Relaxed structures: Pnma SrNbO3(101) on Fm-3m Au(100)

1 cell of SrNbO3(101) on 8 of Au(100), with [010] along [001]; the film is strained by +2.4% and +2.1% in the plane and −1.1% along its normal. The learned potential PET-MAD placed the film on the substrate, for up to three pairs of terminations. DFT then relaxed up to 6 Å on each side of the interface, with the rest of the substrate held and the rest of the film rigid, and the same atoms of each slab alone.

The interface (48 Au, 12 Nb, 36 O and 12 Sr atoms), relaxed in r2SCAN+rVV10:
108
Lattice="5.8147 5.8147 0 -5.8147 5.8147 0 0 0 38.4" pbc="T T F"
Au -1.451 4.355 7.663
Au 1.456 4.355 7.663
Au -4.358 7.262 7.663
Au -1.451 7.262 7.663
Au 1.456 7.262 7.663
Au 4.364 7.262 7.663
Au -1.451 10.17 7.663
Au 1.456 10.17 7.663
Au 0.001 2.9 9.7
Au -2.906 5.807 9.7
Au 0.001 5.807 9.7
Au 2.908 5.807 9.7
Au -2.906 8.715 9.7
Au 0.001 8.715 9.7
Au 2.908 8.715 9.7
Au 0.001 11.622 9.7
Au -1.447 1.457 11.768
Au -4.354 4.364 11.768
Au -1.447 4.364 11.768
Au 1.46 4.364 11.768
Au -4.354 7.271 11.768
Au -1.447 7.271 11.768
Au 1.46 7.271 11.768
Au -1.447 10.179 11.768
Au -2.9 2.912 13.785
Au 0.005 2.914 13.794
Au -5.808 5.82 13.801
Au -2.907 5.827 13.791
Au 0.007 5.82 13.786
Au 2.922 5.813 13.792
Au -2.9 8.727 13.801
Au 0.009 8.725 13.795
Au -1.458 1.485 15.825
Au 1.444 1.476 15.816
Au -4.342 4.343 15.826
Au -1.455 4.375 15.821
Au 1.435 4.378 15.825
Au -1.423 7.262 15.825
Au 1.469 7.266 15.821
Au -1.429 10.165 15.816
Au 0.008 0.008 17.837
Au 2.913 2.913 17.837
Au 2.925 5.811 17.848
Au -0.04 2.961 17.941
Au -2.91 5.831 17.854
Au 0.055 8.681 17.937
Au -2.899 2.915 17.987
Au 0.006 5.821 17.987
Sr 1.323 1.597 20.521
Sr -1.314 10.047 20.513
Sr -1.733 4.655 20.684
Sr 1.752 6.983 20.667
O 1.993 4.352 20.931
O -4.373 4.9 20.929
O 4.379 6.741 20.931
O -1.982 7.296 20.931
O 0.027 2.893 22.537
O 0.015 5.838 22.464
O 2.898 8.72 22.468
O -0.048 8.784 22.557
Nb -1.433 1.445 22.711
Nb -4.374 4.397 22.712
Nb 1.477 4.355 22.712
Nb -1.474 7.294 22.713
O 0.017 0.024 23.143
O 2.897 2.905 23.147
O -2.839 5.76 23.076
O 2.866 5.867 23.081
Sr 1.431 1.49 24.747
O -1.493 1.768 24.729
O 1.145 4.417 24.73
O -1.14 7.231 24.732
Sr 1.481 7.255 24.736
O 1.498 9.879 24.731
Sr -1.427 10.164 24.709
Sr -1.483 4.401 24.782
O 2.962 2.969 26.552
O 5.768 5.775 26.56
O -2.948 5.868 26.585
O 2.855 5.879 26.601
Nb -1.452 1.468 26.715
Nb -4.357 4.362 26.716
Nb 1.451 4.373 26.715
Nb -1.441 7.277 26.716
O 0.068 2.851 26.803
O -2.849 2.973 26.849
O 0.046 8.687 26.819
O -0.051 5.771 26.859
O 1.589 4.35 28.696
O -4.375 4.5 28.696
O 4.378 7.146 28.696
O -1.587 7.297 28.695
Sr 1.454 7.276 28.828
Sr 1.438 1.475 28.887
Sr -1.457 4.374 28.86
Sr -1.442 10.174 28.854
O -2.91 2.92 30.565
O -0.003 2.921 30.574
Nb -4.364 4.39 30.608
Nb 1.469 4.381 30.608
O 0.003 5.833 30.562
Nb -1.472 7.285 30.608
Nb 4.354 7.266 30.608
O -0.003 8.736 30.573
O 0.001 0.016 30.676
O 2.908 2.923 30.678
O -2.906 5.825 30.67
O 2.906 5.827 30.672

The strained slab of Pnma SrNbO3(101) alone (12 Nb, 36 O and 12 Sr atoms), relaxed in r2SCAN+rVV10:
60
Lattice="5.8147 5.8147 0 -5.8147 5.8147 0 0 0 23.04" pbc="T T F"
O 1.77 4.529 6.573
O -4.2 4.683 6.573
O 4.204 6.967 6.572
O -1.763 7.123 6.574
Sr -1.61 4.53 6.846
Sr 4.275 4.46 6.843
Sr 1.615 7.121 6.838
Sr -4.271 7.192 6.849
O -0.003 2.924 8.275
O 0.001 8.735 8.279
O -2.909 2.914 8.381
O 0.007 5.83 8.376
Nb -1.44 1.484 8.498
Nb 1.437 4.361 8.499
Nb -1.434 7.29 8.5
Nb 1.445 10.17 8.499
O 0.006 0.015 8.632
O 2.906 2.915 8.637
O 2.901 5.834 8.749
O -2.889 5.81 8.751
O -1.43 1.69 10.47
O 1.224 4.355 10.47
O -1.213 7.295 10.471
O 1.434 9.954 10.47
Sr -1.444 10.181 10.639
Sr 1.437 1.484 10.67
Sr -1.482 4.402 10.688
Sr 1.475 7.263 10.654
O 2.962 2.969 12.331
O 5.768 5.774 12.339
O -2.948 5.868 12.364
O 2.855 5.878 12.381
Nb -1.452 1.468 12.495
Nb -4.357 4.362 12.495
Nb 1.451 4.373 12.495
Nb -1.44 7.277 12.495
O 0.068 2.85 12.583
O -2.848 2.973 12.629
O -0.05 5.771 12.638
O 0.047 8.687 12.598
O 1.589 4.35 14.475
O -4.375 4.499 14.476
O 4.378 7.146 14.476
O -1.587 7.296 14.475
Sr -1.457 4.373 14.639
Sr 1.455 7.276 14.607
Sr -1.442 10.173 14.634
Sr 1.439 1.475 14.666
O -2.91 2.92 16.345
O 0.003 5.832 16.342
O -0.003 2.921 16.353
Nb -4.363 4.39 16.388
Nb 1.469 4.381 16.388
O -2.906 5.824 16.45
Nb -1.471 7.285 16.387
Nb 4.354 7.266 16.388
O -0.002 8.736 16.352
O 0.001 0.016 16.456
O 2.908 2.922 16.458
O 2.906 5.827 16.452

The interface (48 Au, 12 Nb, 36 O and 12 Sr atoms), relaxed in r2SCAN+rVV10:
108
Lattice="5.8147 5.8147 0 -5.8147 5.8147 0 0 0 35.84" pbc="T T F"
Au -1.451 4.355 6.529
Au 1.456 4.355 6.529
Au -4.358 7.262 6.529
Au -1.451 7.262 6.529
Au 1.456 7.262 6.529
Au 4.364 7.262 6.529
Au -1.451 10.17 6.529
Au 1.456 10.17 6.529
Au 0.001 2.9 8.566
Au -2.906 5.807 8.566
Au 0.001 5.807 8.566
Au 2.908 5.807 8.566
Au -2.906 8.715 8.566
Au 0.001 8.715 8.566
Au 2.908 8.715 8.566
Au 0.001 11.622 8.566
Au -1.447 1.457 10.634
Au -4.354 4.364 10.634
Au -1.447 4.364 10.634
Au 1.46 4.364 10.634
Au -4.354 7.271 10.634
Au -1.447 7.271 10.634
Au 1.46 7.271 10.634
Au -1.447 10.179 10.634
Au -0.004 0.011 12.667
Au -2.904 2.913 12.671
Au 0.002 2.917 12.66
Au 2.907 2.915 12.668
Au -2.901 5.823 12.658
Au 0 5.823 12.671
Au 2.912 5.827 12.662
Au 0.004 8.727 12.656
Au -1.46 1.475 14.709
Au 1.441 1.46 14.691
Au -4.373 4.382 14.68
Au -1.462 4.366 14.697
Au 1.449 4.381 14.693
Au 4.349 4.366 14.691
Au -1.466 7.291 14.696
Au 1.446 7.275 14.697
Au -0.042 5.837 16.736
Au 2.866 8.752 16.746
Au -0.007 2.922 16.796
Au 2.869 2.918 16.769
Au -2.95 5.835 16.786
Au 2.885 5.818 16.797
Au 5.774 5.821 16.762
Au -0.027 8.756 16.789
Nb 0.695 2.961 19.428
Nb -2.188 5.877 19.388
Nb 3.617 5.881 19.418
Nb 0.703 8.769 19.405
O -0.944 1.477 19.53
O -0.949 4.451 19.519
O -0.965 7.308 19.517
O 1.951 7.356 19.508
O -3.878 4.384 19.66
O 1.961 4.373 19.665
O -3.866 7.359 19.664
O -0.959 10.273 19.687
Sr -2.33 2.976 21.267
Sr -5.213 5.879 21.307
Sr 0.601 5.872 21.262
Sr -2.3 8.755 21.296
O 0.285 2.976 21.384
O -2.335 5.862 21.386
O 3.31 6.047 21.387
O 0.436 8.607 21.386
O -3.877 4.405 23.242
O 1.92 4.428 23.245
O -3.886 7.33 23.239
O -0.978 10.24 23.233
Nb 0.485 2.966 23.345
Nb -2.44 5.865 23.345
Nb 3.381 5.869 23.345
Nb 0.484 8.79 23.344
O -0.98 1.513 23.523
O -0.983 4.414 23.538
O -0.982 7.327 23.522
O 1.925 7.327 23.547
Sr -2.396 8.744 25.208
Sr -2.467 3.002 25.302
O 0.756 2.963 25.341
O 3.379 5.598 25.342
Sr 0.512 5.838 25.25
Sr -5.375 5.904 25.278
O -2.72 5.883 25.338
O 0.472 9.062 25.34
O -0.975 1.511 27.06
O -0.958 4.445 27.123
O 1.91 7.314 27.13
O -1.023 7.372 27.058
Nb 0.493 2.986 27.336
Nb -2.448 5.865 27.334
Nb 3.366 5.861 27.338
Nb 0.487 8.8 27.337
O -3.866 4.401 27.519
O 1.943 4.408 27.544
O -3.904 7.315 27.504
O -0.96 10.261 27.501
Sr -2.396 2.936 29.05
Sr 0.439 5.913 29.033
Sr -2.211 8.563 29.022
Sr 0.238 0.302 29.056
O 0.075 2.861 29.26
O -2.047 5.973 29.254
O 3.485 6.271 29.261
O 0.359 8.391 29.257

The strained slab of Pnma SrNbO3(101) alone (12 Nb, 36 O and 12 Sr atoms), relaxed in r2SCAN+rVV10:
60
Lattice="5.8147 5.8147 0 -5.8147 5.8147 0 0 0 23.04" pbc="T T F"
O -1.007 1.518 6.572
O -1.01 4.427 6.56
O -1.015 7.34 6.574
O 1.899 7.336 6.563
Nb 0.419 2.972 6.664
O -3.918 4.428 6.7
O 1.897 4.427 6.702
Nb -2.445 5.884 6.663
Nb 3.353 5.905 6.664
O -3.917 7.335 6.713
Nb 0.44 8.77 6.664
O -1.01 10.243 6.71
Sr -2.482 2.992 8.416
Sr -5.37 5.88 8.444
Sr 0.455 5.869 8.402
Sr -2.471 8.795 8.428
O 0.284 2.989 8.562
O -2.303 5.858 8.561
O 3.339 6.037 8.562
O 0.464 8.631 8.561
O -3.93 4.44 10.406
O 1.862 4.463 10.414
O -3.887 7.36 10.394
O -1.035 10.212 10.401
Nb 0.451 2.972 10.535
Nb -2.47 5.874 10.533
Nb 3.352 5.875 10.536
Nb 0.451 8.794 10.534
O -0.98 1.49 10.689
O -1.033 4.4 10.714
O -0.983 7.308 10.69
O 1.925 7.358 10.709
Sr 0.485 5.842 12.448
Sr -2.423 8.747 12.405
Sr -2.494 3.005 12.499
O 0.73 2.967 12.538
O 3.352 5.601 12.539
Sr -5.402 5.907 12.475
O -2.747 5.887 12.536
O 0.446 9.066 12.537
O -1.001 1.514 14.258
O -0.984 4.449 14.321
O 1.883 7.317 14.327
O -1.05 7.376 14.256
Nb 0.466 2.99 14.533
Nb -2.474 5.869 14.532
Nb 3.34 5.865 14.535
Nb 0.46 8.804 14.534
O -3.893 4.405 14.716
O 1.917 4.412 14.741
O -3.93 7.318 14.702
O -0.986 10.264 14.699
Sr -2.422 2.94 16.247
Sr 0.412 5.917 16.231
Sr -2.237 8.566 16.219
Sr 0.211 0.305 16.254
O 0.049 2.864 16.458
O -2.074 5.976 16.452
O 3.458 6.275 16.458
O 0.332 8.395 16.454

The interface (48 Au, 12 Nb, 36 O and 12 Sr atoms), relaxed in r2SCAN+rVV10:
108
Lattice="5.8147 5.8147 0 -5.8147 5.8147 0 0 0 38.4" pbc="T T F"
Au -1.451 4.355 7.071
Au 1.456 4.355 7.071
Au -4.358 7.262 7.071
Au -1.451 7.262 7.071
Au 1.456 7.262 7.071
Au 4.364 7.262 7.071
Au -1.451 10.17 7.071
Au 1.456 10.17 7.071
Au 0.001 2.9 9.108
Au -2.906 5.807 9.108
Au 0.001 5.807 9.108
Au 2.908 5.807 9.108
Au -2.906 8.715 9.108
Au 0.001 8.715 9.108
Au 2.908 8.715 9.108
Au 0.001 11.622 9.108
Au -1.447 1.457 11.176
Au -4.354 4.364 11.176
Au -1.447 4.364 11.176
Au 1.46 4.364 11.176
Au -4.354 7.271 11.176
Au -1.447 7.271 11.176
Au 1.46 7.271 11.176
Au -1.447 10.179 11.176
Au 0.003 0.003 13.219
Au -2.905 2.912 13.186
Au 0.008 2.903 13.198
Au 2.909 2.909 13.204
Au -2.913 5.824 13.199
Au 0.002 5.817 13.188
Au 2.917 5.811 13.197
Au -0.004 8.734 13.199
Au -1.489 1.491 15.223
Au 1.475 1.485 15.235
Au -4.33 4.332 15.223
Au 4.326 4.337 15.231
Au -1.439 4.378 15.23
Au 1.43 4.376 15.246
Au -1.445 7.25 15.24
Au 1.437 7.253 15.221
Au 5.804 5.818 17.099
Au 2.896 2.905 17.293
Au -0.025 2.975 17.309
Au -2.851 5.801 17.295
Au 2.826 5.831 17.291
Au 0.003 8.655 17.271
Au 2.902 8.724 17.376
Au -0.009 5.816 17.466
Sr 1.302 10.241 19.743
O 1.054 1.102 19.783
O 4.617 4.665 19.779
Sr 4.411 7.131 19.76
O 2.872 8.658 21.326
O -2.941 5.715 21.537
Nb -4.37 7.254 21.505
O 0.003 8.659 21.54
Nb -1.533 10.089 21.5
O -0.081 2.851 21.731
O 2.857 2.859 21.68
Nb -1.487 4.344 21.676
O 2.865 5.798 21.725
Nb 1.374 7.203 21.676
O -0.046 5.761 21.844
O 5.763 5.764 21.979
Sr -1.535 7.254 23.445
O -1.737 4.256 23.547
Sr 1.466 4.255 23.479
O 1.461 7.445 23.547
O -4.182 7.163 23.614
Sr 4.344 7.186 23.587
O -1.46 9.899 23.615
Sr 1.32 10.207 23.581
O 0.02 2.91 25.356
O 2.804 5.696 25.367
O -0.112 5.827 25.436
O 5.722 5.805 25.415
Nb -1.495 4.303 25.551
Nb -4.403 7.21 25.552
Nb 1.412 7.211 25.551
Nb -1.496 10.117 25.551
O -3.01 5.696 25.745
O -2.899 8.61 25.688
O 2.937 8.591 25.668
O 0.021 8.726 25.735
O 1.172 1.385 27.524
Sr 1.472 4.236 27.52
O -1.259 4.313 27.52
O 4.329 4.531 27.525
O 1.397 6.972 27.522
Sr -1.517 7.225 27.513
Sr 4.338 7.182 27.642
Sr 1.333 10.192 27.622
O 2.852 2.857 29.151
O 2.85 8.674 29.311
Nb -1.515 4.277 29.441
O -2.903 5.771 29.414
Nb 1.431 7.227 29.439
O -0.06 8.613 29.421
O -0.038 11.559 29.53
Nb 1.352 1.362 29.606
O -0.056 2.885 29.584
Nb 4.345 4.357 29.608
O -0.042 5.753 29.603
O 2.827 5.769 29.585
Sr 1.532 4.173 31.216
Sr -1.607 7.312 31.181
O -4.019 7.54 31.374
O -1.832 9.724 31.373

The strained slab of Pnma SrNbO3(101) alone (12 Nb, 36 O and 12 Sr atoms), relaxed in r2SCAN+rVV10:
60
Lattice="5.8147 5.8147 0 -5.8147 5.8147 0 0 0 25.6" pbc="T T F"
O -4.791 6.836 6.965
O -1.191 10.411 6.976
Sr 4.411 7.008 7.199
Sr 1.284 10.153 7.177
Nb -4.34 7.159 8.729
O 2.928 8.599 8.667
Nb -1.528 9.983 8.744
O -2.967 5.67 8.763
O -0.029 8.583 8.779
O -0.102 2.79 8.93
O 2.855 5.732 8.934
Nb 1.361 7.094 8.927
O -2.952 8.591 8.894
Nb -1.48 4.239 8.953
O -0.031 5.685 9.112
O -0.043 11.505 9.178
Sr 1.479 4.173 10.735
Sr -1.541 7.179 10.715
O -1.815 4.323 10.829
O -4.227 7.161 10.841
O 1.465 7.494 10.815
O -1.5 9.887 10.841
Sr 4.316 7.133 10.872
Sr 1.32 10.155 10.893
O 0 2.894 12.604
O 2.784 5.68 12.615
O -0.132 5.811 12.684
O 5.703 5.79 12.662
Nb -1.515 4.287 12.798
Nb -4.423 7.194 12.799
Nb 1.393 7.195 12.799
Nb -1.516 10.101 12.799
O -2.919 8.594 12.935
O 2.917 8.575 12.915
O -3.03 5.68 12.993
O 0.001 8.71 12.982
O 1.152 1.369 14.771
Sr 1.452 4.22 14.768
O -1.278 4.297 14.767
O 4.309 4.515 14.773
O 1.377 6.957 14.769
Sr -1.537 7.209 14.761
Sr 4.319 7.166 14.889
Sr 1.313 10.176 14.87
O 2.832 2.841 16.399
O 2.83 8.658 16.558
Nb -1.535 4.261 16.689
O -2.923 5.755 16.661
Nb 1.411 7.211 16.686
O -0.079 8.597 16.669
O -0.076 2.869 16.831
O 2.807 5.753 16.833
O -0.057 11.543 16.777
Nb 1.333 1.346 16.853
Nb 4.326 4.341 16.855
O -0.062 5.738 16.85
Sr -1.626 7.296 18.429
Sr 1.513 4.158 18.464
O -4.039 7.524 18.621
O -1.851 9.709 18.62
